Relaxed crystal structures

AuSn5Ge (P63/mmc), relaxed in r2SCAN:
{"group": "P6_3/mmc", "cell": {"a": 4.536, "c": 22.337}, "sites": [["Au", "2a", 0, 0, 0], ["Sn", "2b", 0, 0, 0.25], ["Sn", "4f", "1/3", "2/3", 0.1248], ["Sn", "4f", "1/3", "2/3", 0.5587], ["Ge", "2c", "1/3", "2/3", 0.25]]}

AuSn5Ge (R3m), relaxed in r2SCAN:
{"group": "R3m", "cell": {"a": 4.427, "c": 37.712}, "sites": [["Au", "3a", 0, 0, 0], ["Sn", "3a", 0, 0, 0.6956], ["Sn", "3a", 0, 0, 0.7726], ["Ge", "3a", 0, 0, 0.4616], ["Sn", "3a", 0, 0, 0.5325], ["Sn", "3a", 0, 0, 0.2277], ["Sn", "3a", 0, 0, 0.3042]]}

AuSn5Ge (Cm), relaxed in r2SCAN:
{"group": "Cm", "cell": {"a": 8.577, "b": 9.618, "c": 9.121, "beta": 91.33}, "sites": [["Au", "4b", 0, 0.1464, 0], ["Sn", "2a", 0.0063, 0, 0.7172], ["Sn", "2a", 0.0082, 0, 0.2901], ["Sn", "2a", 0.3536, 0, 0.7776], ["Sn", "2a", 0.6605, 0, 0.2079], ["Sn", "4b", 0.1892, 0.3412, 0.8578], ["Sn", "4b", 0.3118, 0.1561, 0.13], ["Sn", "4b", 0.3952, 0.2371, 0.5729], ["Ge", "4b", 0.1467, 0.2563, 0.3835]]}

AuSn4 (Ccce), no spin, relaxed in r2SCAN:
{"group": "Ccce", "origin": 2, "cell": {"a": 6.543, "b": 11.961, "c": 6.52}, "sites": [["Au", "4a", 0, 0.25, 0.25], ["Sn", "16i", 0.1663, 0.1189, 0.5838]]}

AuSn5Ge (P3m1), relaxed in r2SCAN:
{"group": "P3m1", "cell": {"a": 4.47, "c": 132.931}, "sites": [["Au", "1a", 0, 0, 0], ["Au", "1a", 0, 0, 0.0213], ["Au", "1a", 0, 0, 0.042], ["Au", "1a", 0, 0, 0.0628], ["Au", "1a", 0, 0, 0.0835], ["Au", "1a", 0, 0, 0.1042], ["Au", "1a", 0, 0, 0.1249], ["Au", "1a", 0, 0, 0.1456], ["Au", "1a", 0, 0, 0.1664], ["Au", "1a", 0, 0, 0.1871], ["Au", "1a", 0, 0, 0.2084], ["Sn", "1b", "1/3", "2/3", 0.0108], ["Sn", "1c", "2/3", "1/3", 0.0319], ["Sn", "1b", "1/3", "2/3", 0.0524], ["Sn", "1c", "2/3", "1/3", 0.0731], ["Sn", "1b", "1/3", "2/3", 0.0939], ["Sn", "1c", "2/3", "1/3", 0.1144], ["Sn", "1b", "1/3", "2/3", 0.1353], ["Sn", "1c", "2/3", "1/3", 0.156], ["Sn", "1b", "1/3", "2/3", 0.1765], ["Sn", "1c", "2/3", "1/3", 0.1976], ["Sn", "1b", "1/3", "2/3", 0.2159], ["Ge", "1b", "1/3", "2/3", 0.2359], ["Sn", "1c", "2/3", "1/3", 0.2421], ["Sn", "1c", "2/3", "1/3", 0.2637], ["Ge", "1a", 0, 0, 0.2698], ["Ge", "1a", 0, 0, 0.2885], ["Sn", "1b", "1/3", "2/3", 0.2947], ["Sn", "1b", "1/3", "2/3", 0.3162], ["Ge", "1c", "2/3", "1/3", 0.3224], ["Ge", "1c", "2/3", "1/3", 0.341], ["Sn", "1a", 0, 0, 0.3473], ["Sn", "1a", 0, 0, 0.3688], ["Ge", "1b", "1/3", "2/3", 0.375], ["Ge", "1b", "1/3", "2/3", 0.3936], ["Sn", "1c", "2/3", "1/3", 0.3998], ["Sn", "1c", "2/3", "1/3", 0.4213], ["Ge", "1a", 0, 0, 0.4276], ["Ge", "1a", 0, 0, 0.4462], ["Sn", "1b", "1/3", "2/3", 0.4524], ["Sn", "1b", "1/3", "2/3", 0.4739], ["Ge", "1c", "2/3", "1/3", 0.4801], ["Ge", "1c", "2/3", "1/3", 0.4987], ["Sn", "1a", 0, 0, 0.5049], ["Sn", "1a", 0, 0, 0.5263], ["Sn", "1b", "1/3", "2/3", 0.5342], ["Sn", "1b", "1/3", "2/3", 0.5554], ["Sn", "1c", "2/3", "1/3", 0.5633], ["Sn", "1c", "2/3", "1/3", 0.5846], ["Sn", "1a", 0, 0, 0.5924], ["Sn", "1a", 0, 0, 0.6137], ["Sn", "1b", "1/3", "2/3", 0.6215], ["Sn", "1b", "1/3", "2/3", 0.6428], ["Sn", "1c", "2/3", "1/3", 0.6506], ["Sn", "1c", "2/3", "1/3", 0.6719], ["Sn", "1a", 0, 0, 0.6797], ["Sn", "1a", 0, 0, 0.701], ["Sn", "1b", "1/3", "2/3", 0.7088], ["Sn", "1b", "1/3", "2/3", 0.7301], ["Sn", "1c", "2/3", "1/3", 0.7379], ["Sn", "1c", "2/3", "1/3", 0.7592], ["Sn", "1a", 0, 0, 0.767], ["Sn", "1a", 0, 0, 0.7883], ["Sn", "1b", "1/3", "2/3", 0.7961], ["Sn", "1b", "1/3", "2/3", 0.8174], ["Sn", "1c", "2/3", "1/3", 0.8252], ["Sn", "1c", "2/3", "1/3", 0.8465], ["Sn", "1a", 0, 0, 0.8543], ["Sn", "1a", 0, 0, 0.8756], ["Sn", "1b", "1/3", "2/3", 0.8834], ["Sn", "1b", "1/3", "2/3", 0.9047], ["Sn", "1c", "2/3", "1/3", 0.9126], ["Sn", "1c", "2/3", "1/3", 0.9338], ["Sn", "1a", 0, 0, 0.9417], ["Sn", "1a", 0, 0, 0.9631], ["Sn", "1c", "2/3", "1/3", 0.9711], ["Sn", "1c", "2/3", "1/3", 0.9925]]}

AuSn5Ge (Cm), relaxed in r2SCAN:
{"group": "Cm", "cell": {"a": 6.689, "b": 8.382, "c": 6.895, "beta": 92.94}, "sites": [["Au", "2a", 0, 0, 0], ["Sn", "2a", 0.3692, 0, 0.8547], ["Sn", "4b", 0.1216, 0.2123, 0.3022], ["Sn", "4b", 0.3894, 0.3072, 0.6659], ["Ge", "2a", 0.6542, 0, 0.1342]]}

AuSn5Ge (P3m1), relaxed in r2SCAN:
{"group": "P3m1", "cell": {"a": 4.431, "c": 25.337}, "sites": [["Au", "1a", 0, 0, 0], ["Au", "1a", 0, 0, 0.1106], ["Sn", "1b", "1/3", "2/3", 0.0583], ["Sn", "1a", 0, 0, 0.2137], ["Sn", "1b", "1/3", "2/3", 0.2596], ["Sn", "1b", "1/3", "2/3", 0.3714], ["Ge", "1c", "2/3", "1/3", 0.4056], ["Ge", "1c", "2/3", "1/3", 0.503], ["Sn", "1a", 0, 0, 0.5368], ["Sn", "1a", 0, 0, 0.6488], ["Sn", "1b", "1/3", "2/3", 0.6919], ["Sn", "1b", "1/3", "2/3", 0.8033], ["Sn", "1c", "2/3", "1/3", 0.8466], ["Sn", "1c", "2/3", "1/3", 0.9591]]}

AuSn5Ge (Pm), relaxed in r2SCAN:
{"group": "Pm", "cell": {"a": 7.739, "b": 4.459, "c": 60.688, "beta": 92.61}, "sites": [["Au", "1a", 0, 0, 0], ["Au", "1a", 0.0143, 0, 0.0469], ["Au", "1a", 0.0288, 0, 0.0926], ["Au", "1a", 0.0444, 0, 0.1383], ["Au", "1a", 0.0645, 0, 0.1853], ["Au", "1b", 0.4998, 0.5, 0.0003], ["Au", "1b", 0.5152, 0.5, 0.0471], ["Au", "1b", 0.5301, 0.5, 0.0927], ["Au", "1b", 0.5436, 0.5, 0.1383], ["Au", "1b", 0.5555, 0.5, 0.1851], ["Sn", "1a", 0.3407, 0, 0.0245], ["Sn", "1a", 0.6899, 0, 0.0704], ["Sn", "1a", 0.3681, 0, 0.1148], ["Sn", "1a", 0.7189, 0, 0.161], ["Sn", "1a", 0.4024, 0, 0.2028], ["Sn", "1b", 0.8405, 0.5, 0.0243], ["Sn", "1b", 0.1898, 0.5, 0.0705], ["Sn", "1b", 0.8699, 0.5, 0.115], ["Sn", "1b", 0.2184, 0.5, 0.1609], ["Sn", "1b", 0.8963, 0.5, 0.2005], ["Ge", "1a", 0.4198, 0, 0.2472], ["Ge", "1a", 0.7687, 0, 0.3084], ["Ge", "1a", 0.1216, 0, 0.3686], ["Ge", "1a", 0.4737, 0, 0.4294], ["Ge", "1a", 0.8268, 0, 0.4899], ["Ge", "1a", 0.1795, 0, 0.5507], ["Ge", "1a", 0.5326, 0, 0.6112], ["Ge", "1a", 0.8849, 0, 0.672], ["Ge", "1a", 0.2377, 0, 0.7322], ["Ge", "1a", 0.5873, 0, 0.793], ["Sn", "1b", 0.9118, 0.5, 0.247], ["Sn", "1b", 0.2661, 0.5, 0.3073], ["Sn", "1b", 0.6192, 0.5, 0.3685], ["Sn", "1b", 0.9729, 0.5, 0.429], ["Sn", "1b", 0.3259, 0.5, 0.4899], ["Sn", "1b", 0.6793, 0.5, 0.5505], ["Sn", "1b", 0.0323, 0.5, 0.6113], ["Sn", "1b", 0.3862, 0.5, 0.6719], ["Sn", "1b", 0.7395, 0.5, 0.7329], ["Sn", "1b", 0.0957, 0.5, 0.7934], ["Sn", "1a", 0.7445, 0, 0.2641], ["Sn", "1a", 0.0972, 0, 0.3242], ["Sn", "1a", 0.4488, 0, 0.3851], ["Sn", "1a", 0.8019, 0, 0.4456], ["Sn", "1a", 0.1545, 0, 0.5063], ["Sn", "1a", 0.5076, 0, 0.5669], ["Sn", "1a", 0.8602, 0, 0.6276], ["Sn", "1a", 0.2132, 0, 0.688], ["Sn", "1a", 0.564, 0, 0.7487], ["Sn", "1a", 0.9156, 0, 0.8082], ["Sn", "1b", 0.2637, 0.5, 0.2607], ["Sn", "1b", 0.6145, 0.5, 0.3222], ["Sn", "1b", 0.9688, 0.5, 0.3827], ["Sn", "1b", 0.3216, 0.5, 0.4436], ["Sn", "1b", 0.675, 0.5, 0.5042], ["Sn", "1b", 0.028, 0.5, 0.565], ["Sn", "1b", 0.3815, 0.5, 0.6255], ["Sn", "1b", 0.7347, 0.5, 0.6865], ["Sn", "1b", 0.0898, 0.5, 0.747], ["Sn", "1b", 0.4441, 0.5, 0.8088], ["Sn", "1a", 0.9431, 0, 0.8551], ["Sn", "1a", 0.2849, 0, 0.8718], ["Sn", "1a", 0.3025, 0, 0.9187], ["Sn", "1a", 0.6405, 0, 0.9368], ["Sn", "1a", 0.6597, 0, 0.9838], ["Sn", "1b", 0.4524, 0.5, 0.8555], ["Sn", "1b", 0.7891, 0.5, 0.8734], ["Sn", "1b", 0.8048, 0.5, 0.92], ["Sn", "1b", 0.1453, 0.5, 0.9367], ["Sn", "1b", 0.1615, 0.5, 0.9837]]}

AuSn5Ge (P3m1), relaxed in r2SCAN:
{"group": "P3m1", "cell": {"a": 4.521, "c": 129.41}, "sites": [["Au", "1a", 0, 0, 0], ["Au", "1a", 0, 0, 0.0225], ["Au", "1c", "2/3", "1/3", 0.0522], ["Au", "1c", "2/3", "1/3", 0.0745], ["Au", "1a", 0, 0, 0.1039], ["Au", "1a", 0, 0, 0.1257], ["Au", "1a", 0, 0, 0.1475], ["Au", "1b", "1/3", "2/3", 0.177], ["Au", "1b", "1/3", "2/3", 0.1993], ["Au", "1a", 0, 0, 0.229], ["Au", "1a", 0, 0, 0.2514], ["Sn", "1b", "1/3", "2/3", 0.01], ["Sn", "1c", "2/3", "1/3", 0.0298], ["Sn", "1a", 0, 0, 0.0447], ["Sn", "1b", "1/3", "2/3", 0.0632], ["Sn", "1a", 0, 0, 0.0817], ["Sn", "1c", "2/3", "1/3", 0.0969], ["Sn", "1b", "1/3", "2/3", 0.1159], ["Sn", "1c", "2/3", "1/3", 0.1355], ["Sn", "1b", "1/3", "2/3", 0.1546], ["Sn", "1a", 0, 0, 0.1697], ["Sn", "1c", "2/3", "1/3", 0.1882], ["Sn", "1a", 0, 0, 0.2068], ["Sn", "1b", "1/3", "2/3", 0.2217], ["Sn", "1c", "2/3", "1/3", 0.2415], ["Sn", "1b", "1/3", "2/3", 0.259], ["Ge", "1b", "1/3", "2/3", 0.2796], ["Sn", "1c", "2/3", "1/3", 0.2858], ["Sn", "1c", "2/3", "1/3", 0.3079], ["Ge", "1a", 0, 0, 0.3141], ["Ge", "1a", 0, 0, 0.3333], ["Sn", "1b", "1/3", "2/3", 0.3395], ["Sn", "1b", "1/3", "2/3", 0.3616], ["Ge", "1c", "2/3", "1/3", 0.3679], ["Ge", "1c", "2/3", "1/3", 0.387], ["Sn", "1a", 0, 0, 0.3933], ["Sn", "1a", 0, 0, 0.4153], ["Ge", "1b", "1/3", "2/3", 0.4216], ["Ge", "1b", "1/3", "2/3", 0.4407], ["Sn", "1c", "2/3", "1/3", 0.447], ["Sn", "1c", "2/3", "1/3", 0.4691], ["Ge", "1a", 0, 0, 0.4753], ["Ge", "1a", 0, 0, 0.4945], ["Sn", "1b", "1/3", "2/3", 0.5007], ["Sn", "1b", "1/3", "2/3", 0.5228], ["Ge", "1c", "2/3", "1/3", 0.5291], ["Ge", "1c", "2/3", "1/3", 0.5482], ["Sn", "1a", 0, 0, 0.5544], ["Sn", "1a", 0, 0, 0.5764], ["Sn", "1b", "1/3", "2/3", 0.5843], ["Sn", "1b", "1/3", "2/3", 0.6061], ["Sn", "1c", "2/3", "1/3", 0.614], ["Sn", "1c", "2/3", "1/3", 0.6359], ["Sn", "1a", 0, 0, 0.6437], ["Sn", "1a", 0, 0, 0.6656], ["Sn", "1b", "1/3", "2/3", 0.6734], ["Sn", "1b", "1/3", "2/3", 0.6953], ["Sn", "1c", "2/3", "1/3", 0.7031], ["Sn", "1c", "2/3", "1/3", 0.725], ["Sn", "1a", 0, 0, 0.7328], ["Sn", "1a", 0, 0, 0.7547], ["Sn", "1b", "1/3", "2/3", 0.7625], ["Sn", "1b", "1/3", "2/3", 0.7844], ["Sn", "1c", "2/3", "1/3", 0.7922], ["Sn", "1c", "2/3", "1/3", 0.8141], ["Sn", "1a", 0, 0, 0.8219], ["Sn", "1a", 0, 0, 0.8438], ["Sn", "1b", "1/3", "2/3", 0.8516], ["Sn", "1b", "1/3", "2/3", 0.8735], ["Sn", "1c", "2/3", "1/3", 0.8813], ["Sn", "1c", "2/3", "1/3", 0.9032], ["Sn", "1a", 0, 0, 0.911], ["Sn", "1a", 0, 0, 0.9329], ["Sn", "1b", "1/3", "2/3", 0.9407], ["Sn", "1b", "1/3", "2/3", 0.9627], ["Sn", "1c", "2/3", "1/3", 0.9705], ["Sn", "1c", "2/3", "1/3", 0.9925]]}

AuSn5Ge (R-3m), relaxed in r2SCAN:
{"group": "R-3m", "cell": {"a": 4.495, "c": 143.216}, "sites": [["Au", "6c", 0, 0, 0.1802], ["Au", "6c", 0, 0, 0.2005], ["Sn", "6c", 0, 0, 0.0305], ["Sn", "6c", 0, 0, 0.0503], ["Sn", "6c", 0, 0, 0.126], ["Sn", "6c", 0, 0, 0.16], ["Sn", "6c", 0, 0, 0.256], ["Sn", "6c", 0, 0, 0.2758], ["Sn", "6c", 0, 0, 0.3369], ["Sn", "6c", 0, 0, 0.3567], ["Sn", "6c", 0, 0, 0.4351], ["Sn", "6c", 0, 0, 0.4751], ["Ge", "6c", 0, 0, 0.1074], ["Ge", "6c", 0, 0, 0.4164]]}

AuSn5Ge (P3m1), no spin, relaxed in r2SCAN:
{"group": "P3m1", "cell": {"a": 4.455, "c": 36.552}, "sites": [["Au", "1a", 0, 0, 0], ["Au", "1a", 0, 0, 0.0776], ["Au", "1a", 0, 0, 0.1551], ["Sn", "1b", "1/3", "2/3", 0.0385], ["Sn", "1c", "2/3", "1/3", 0.1167], ["Sn", "1b", "1/3", "2/3", 0.1826], ["Ge", "1b", "1/3", "2/3", 0.2555], ["Sn", "1c", "2/3", "1/3", 0.2781], ["Sn", "1c", "2/3", "1/3", 0.3563], ["Ge", "1a", 0, 0, 0.3791], ["Ge", "1a", 0, 0, 0.4468], ["Sn", "1b", "1/3", "2/3", 0.4695], ["Sn", "1b", "1/3", "2/3", 0.5473], ["Sn", "1c", "2/3", "1/3", 0.5761], ["Sn", "1c", "2/3", "1/3", 0.6533], ["Sn", "1a", 0, 0, 0.6822], ["Sn", "1a", 0, 0, 0.7595], ["Sn", "1b", "1/3", "2/3", 0.7885], ["Sn", "1b", "1/3", "2/3", 0.8659], ["Sn", "1c", "2/3", "1/3", 0.8947], ["Sn", "1c", "2/3", "1/3", 0.9727]]}

AuSn5Ge (P1), no spin, relaxed in r2SCAN:
{"group": "P1", "cell": {"a": 7.713, "b": 7.71, "c": 36.555, "alpha": 90, "beta": 89.97, "gamma": 119.99}, "sites": [["Au", "1a", 0, 0, 0], ["Au", "1a", 0.3306, 0.6696, 0.0003], ["Au", "1a", 0.6763, 0.3456, 0.0001], ["Au", "1a", 0.0009, 0.0049, 0.0783], ["Au", "1a", 0.3362, 0.67, 0.0784], ["Au", "1a", 0.6685, 0.3376, 0.0784], ["Au", "1a", 0.0064, 0.0057, 0.1566], ["Au", "1a", 0.3356, 0.6752, 0.1565], ["Au", "1a", 0.6626, 0.3313, 0.1566], ["Sn", "1a", 0.3374, 0.0067, 0.0389], ["Sn", "1a", 0.002, 0.3365, 0.039], ["Sn", "1a", 0.6671, 0.6713, 0.039], ["Sn", "1a", 0.6696, 0.004, 0.1177], ["Sn", "1a", 0, 0.6691, 0.1175], ["Sn", "1a", 0.3353, 0.3389, 0.1178], ["Sn", "1a", 0.3326, 0.0017, 0.1865], ["Sn", "1a", 0.0016, 0.3399, 0.1829], ["Sn", "1a", 0.6699, 0.6705, 0.1825], ["Ge", "1a", 0.3315, 0, 0.2603], ["Sn", "1a", 0.0017, 0.3434, 0.2606], ["Sn", "1a", 0.671, 0.6698, 0.2599], ["Sn", "1a", 0.6539, 0.0034, 0.2852], ["Sn", "1a", 0.0159, 0.6889, 0.2899], ["Sn", "1a", 0.3338, 0.321, 0.2853], ["Sn", "1a", 0.6716, 0.005, 0.3624], ["Ge", "1a", 0.0049, 0.6799, 0.3635], ["Sn", "1a", 0.3355, 0.3364, 0.3624], ["Sn", "1a", 0.0048, -0.0037, 0.3921], ["Sn", "1a", 0.3208, 0.6718, 0.388], ["Sn", "1a", 0.6864, 0.3538, 0.3878], ["Ge", "1a", 0.0049, 0.0173, 0.4659], ["Sn", "1a", 0.3204, 0.6561, 0.4652], ["Sn", "1a", 0.6829, 0.3347, 0.4651], ["Sn", "1a", 0.3211, 0.002, 0.4923], ["Ge", "1a", 0.0025, 0.3219, 0.4886], ["Sn", "1a", 0.6842, 0.684, 0.489], ["Ge", "1a", 0.3294, -0.0006, 0.5655], ["Sn", "1a", 0.0003, 0.3364, 0.5616], ["Sn", "1a", 0.6697, 0.6695, 0.5656], ["Sn", "1a", 0.6549, 0.0053, 0.5895], ["Sn", "1a", 0.0145, 0.6806, 0.5932], ["Sn", "1a", 0.3295, 0.3199, 0.5897], ["Sn", "1a", 0.6725, 0.0067, 0.6665], ["Ge", "1a", 0.0048, 0.6739, 0.6669], ["Sn", "1a", 0.3328, 0.3351, 0.6666], ["Sn", "1a", 0.0035, -0.01, 0.6954], ["Sn", "1a", 0.3233, 0.6732, 0.6922], ["Sn", "1a", 0.6832, 0.3529, 0.6921], ["Ge", "1a", 0.0035, -0.0004, 0.769], ["Sn", "1a", 0.3345, 0.6701, 0.7692], ["Sn", "1a", 0.6667, 0.334, 0.7692], ["Sn", "1a", 0.3187, 0.0002, 0.7977], ["Sn", "1a", 0.0014, 0.3198, 0.7945], ["Sn", "1a", 0.6841, 0.6835, 0.7949], ["Ge", "1a", 0.3163, -0.0118, 0.8713], ["Sn", "1a", 0.0009, 0.3491, 0.8718], ["Sn", "1a", 0.6844, 0.6725, 0.8722], ["Sn", "1a", 0.6493, 0.0031, 0.8963], ["Ge", "1a", 0.0172, 0.6849, 0.8959], ["Sn", "1a", 0.3346, 0.3216, 0.8965], ["Sn", "1a", 0.6654, 0.0049, 0.974], ["Sn", "1a", 0.006, 0.6746, 0.97], ["Sn", "1a", 0.3361, 0.336, 0.9741]]}
